Relaxed surfaces of Gd2Sn (P63/mmc)

Miller indices refer to the conventional cell with roughly a = 5.4 Å, c = 6.7 Å. A slab's termination, or an adsorbate's site, needn't be the most stable one. Unless it was free, the lattice is the bulk crystal's, which may come from another functional.

A (10-10) slab (24 Gd and 12 Sn atoms, net moment 192 μB), relaxed in r2SCAN:
36
Lattice="6.6218 0 0 0 10.8872 0 0 0 29.5229" pbc="T T F"
Gd 0.038 10.874 8.034
Gd 3.273 10.874 8.034
Sn 4.966 2.562 9.203
Gd 1.655 2.892 9.235
Gd 1.655 7.973 9.236
Sn 4.966 8.302 9.188
Gd 4.966 5.437 10.487
Sn 1.655 10.873 10.868
Sn 1.655 5.436 10.968
Gd 4.966 10.874 10.979
Gd 0.008 2.75 12.344
Gd 3.302 2.75 12.344
Gd 0.009 8.123 12.359
Gd 3.302 8.123 12.359
Sn 4.966 5.448 13.802
Gd 1.655 0.051 14
Gd 1.655 5.389 14.049
Sn 4.966 10.881 14.076
Sn 1.655 8.172 15.446
Gd 4.966 2.776 15.474
Gd 4.966 8.115 15.523
Sn 1.655 2.717 15.721
Gd 3.32 0.043 17.164
Gd 6.613 0.043 17.164
Gd 3.319 5.415 17.179
Gd 6.613 5.415 17.179
Gd 1.655 8.178 18.543
Sn 4.966 2.729 18.555
Sn 4.966 8.18 18.655
Gd 1.655 2.729 19.036
Gd 4.966 0.192 20.287
Gd 4.966 5.274 20.288
Sn 1.655 5.603 20.32
Sn 1.655 10.751 20.335
Gd 3.349 8.179 21.489
Gd 6.584 8.179 21.489

A (10-10) slab (12 Gd and 6 Sn atoms, net moment 96.1 μB), relaxed in r2SCAN with the first 6 atoms held:
18
Lattice="5.4436 0 0 0 6.6218 0 0 0 27.9515" pbc="T T F"
Gd 0 1.655 12.404
Sn 0 4.966 12.404
Sn 2.722 1.655 13.976
Gd 2.722 4.966 13.976
Gd 0 0 15.547
Gd 0 3.311 15.547
Gd 2.722 1.655 7.732
Sn 2.722 4.966 7.835
Gd 0 4.966 9.102
Sn 0 1.655 9.322
Gd 2.722 0.006 10.789
Gd 2.722 3.305 10.789
Sn 2.722 4.966 17.108
Gd 2.722 1.655 17.165
Gd 0 4.966 18.67
Sn 0 1.655 18.959
Gd 2.722 3.353 20.107
Gd 2.722 6.58 20.107

A (11-20) slab (16 Gd and 8 Sn atoms, net moment 128.1 μB), relaxed in r2SCAN with the first 12 atoms held:
24
Lattice="6.6218 0 0 0 9.4286 0 0 0 23.5454" pbc="T T F"
Gd 1.655 1.571 10.412
Sn 4.966 1.571 10.412
Gd 0 4.714 10.412
Gd 3.311 4.714 10.412
Sn 1.655 7.857 10.412
Gd 4.966 7.857 10.412
Gd 0 0 13.134
Gd 3.311 0 13.134
Sn 1.655 3.143 13.134
Gd 4.966 3.143 13.134
Gd 1.655 6.286 13.134
Sn 4.966 6.286 13.134
Gd 4.966 3.296 7.621
Gd 1.655 6.133 7.621
Sn 1.655 2.982 7.651
Sn 4.966 6.447 7.651
Gd 0 0 7.852
Gd 3.311 0 7.852
Gd 0 4.714 15.693
Gd 3.311 4.714 15.693
Gd 1.655 1.419 15.924
Sn 4.966 1.733 15.894
Sn 1.655 7.696 15.894
Gd 4.966 8.01 15.924

A (10-12) slab (16 Gd and 8 Sn atoms, net moment 128 μB), relaxed in r2SCAN:
24
Lattice="5.4436 0 0 0 11.5216 0 0 0 24.4115" pbc="T T F"
Sn 0 5.366 7.807
Gd 2.722 11.279 7.802
Gd 2.722 7.537 7.989
Gd 0 1.949 8.125
Sn 0 9.875 8.54
Gd 2.722 4.233 8.669
Sn 2.722 1.601 10.385
Gd 0 7.317 10.385
Gd 2.722 9.541 10.785
Gd 0 3.795 10.911
Gd 0 0.268 11.259
Sn 2.722 6.053 11.338
Sn 0 9.222 13.074
Gd 2.722 3.485 13.153
Gd 2.722 11.48 13.5
Gd 0 5.735 13.627
Sn 0 2.152 14.026
Gd 2.722 7.958 14.026
Gd 0 11.043 15.742
Sn 2.722 5.4 15.872
Gd 2.722 1.805 16.287
Gd 0 7.738 16.422
Gd 0 3.996 16.61
Sn 2.722 9.909 16.604

A (21-30) slab (48 Gd and 24 Sn atoms, net moment 384.1 μB), relaxed in r2SCAN with the first 28 atoms held:
72
Lattice="6.6218 0 0 0 28.8048 0 0 0 26.071" pbc="T T F"
Gd 0 10.287 11.254
Gd 3.311 10.287 11.254
Gd 0 24.69 11.254
Gd 3.311 24.69 11.254
Gd 1.655 7.201 11.848
Sn 4.966 7.201 11.848
Gd 1.655 21.604 11.848
Sn 4.966 21.604 11.848
Sn 1.655 4.115 12.442
Gd 4.966 4.115 12.442
Sn 1.655 18.517 12.442
Gd 4.966 18.517 12.442
Gd 0 1.029 13.036
Gd 3.311 1.029 13.036
Gd 0 15.431 13.036
Gd 3.311 15.431 13.036
Gd 1.655 12.345 13.629
Sn 4.966 12.345 13.629
Gd 1.655 26.747 13.629
Sn 4.966 26.747 13.629
Sn 1.655 9.259 14.223
Gd 4.966 9.259 14.223
Sn 1.655 23.661 14.223
Gd 4.966 23.661 14.223
Gd 0 6.172 14.817
Gd 3.311 6.172 14.817
Gd 0 20.575 14.817
Gd 3.311 20.575 14.817
Gd 0.048 28.64 7.903
Gd 3.263 28.64 7.903
Gd 1.655 25.444 8.242
Sn 4.966 25.832 8.319
Gd 1.655 11.184 8.372
Sn 4.966 11.216 8.536
Gd 4.966 8.215 8.765
Sn 1.655 22.385 8.836
Gd 4.966 22.727 8.798
Sn 1.655 8.051 8.856
Gd 3.319 5.193 9.611
Gd 6.614 5.193 9.611
Gd 0.004 19.569 9.632
Gd 3.307 19.569 9.632
Sn 4.966 2.146 9.791
Gd 1.655 16.349 10.017
Sn 4.966 16.653 9.981
Gd 1.655 2.064 10.066
Gd 4.966 13.551 10.491
Sn 1.655 27.719 10.636
Sn 1.655 13.32 10.715
Gd 4.966 27.853 10.714
Sn 4.966 3.14 15.356
Gd 1.655 17.412 15.357
Sn 4.966 17.546 15.435
Gd 1.655 2.909 15.58
Gd 4.966 14.396 16.005
Gd 4.966 0.111 16.054
Sn 1.655 28.611 16.09
Sn 1.655 14.314 16.281
Gd 3.314 25.696 16.439
Gd 6.618 25.696 16.439
Gd 0.008 11.267 16.46
Gd 3.303 11.267 16.46
Sn 4.966 8.409 17.215
Sn 4.966 22.879 17.235
Gd 1.655 8.245 17.306
Gd 1.655 22.538 17.273
Sn 1.655 5.244 17.535
Gd 4.966 5.276 17.699
Sn 1.655 19.433 17.753
Gd 4.966 19.821 17.829
Gd 3.359 16.625 18.168
Gd 6.574 16.625 18.168

A (11-24) slab (32 Gd and 16 Sn atoms, net moment 256 μB), relaxed in r2SCAN with the first 24 atoms held:
48
Lattice="9.4286 0 0 0 12.7428 0 0 0 25.2806" pbc="T T F"
Sn 3.143 2.581 10.519
Gd 6.286 2.581 10.519
Gd 4.714 5.766 10.519
Gd 3.143 8.952 10.519
Sn 6.286 8.952 10.519
Gd 4.714 12.138 10.519
Gd 1.571 0.255 11.933
Sn 7.857 0.255 11.933
Gd 0 3.441 11.933
Sn 1.571 6.627 11.933
Gd 7.857 6.627 11.933
Gd 0 9.812 11.933
Gd 4.714 1.116 13.348
Gd 3.143 4.301 13.348
Sn 6.286 4.301 13.348
Gd 4.714 7.487 13.348
Sn 3.143 10.673 13.348
Gd 6.286 10.673 13.348
Sn 1.571 1.976 14.762
Gd 7.857 1.976 14.762
Gd 0 5.161 14.762
Gd 1.571 8.347 14.762
Sn 7.857 8.347 14.762
Gd 0 11.533 14.762
Gd 4.979 3.923 7.699
Gd 4.449 10.294 7.699
Sn 6.046 0.685 7.756
Gd 2.983 1.035 7.831
Sn 3.383 7.057 7.756
Gd 6.445 7.407 7.831
Gd 9.066 1.707 8.91
Gd 0.362 8.078 8.91
Gd 1.577 4.876 9.08
Sn 7.856 4.908 9.087
Gd 7.852 11.248 9.08
Sn 1.573 11.279 9.087
Sn 3.141 6.02 16.194
Gd 6.291 6.052 16.201
Gd 3.137 12.423 16.201
Sn 6.287 12.391 16.194
Gd 5.077 2.85 16.37
Gd 4.352 9.221 16.37
Gd 1.731 3.521 17.45
Sn 8.097 3.871 17.524
Gd 7.698 9.893 17.45
Sn 1.331 10.243 17.524
Gd 9.164 0.634 17.581
Gd 0.265 7.005 17.581
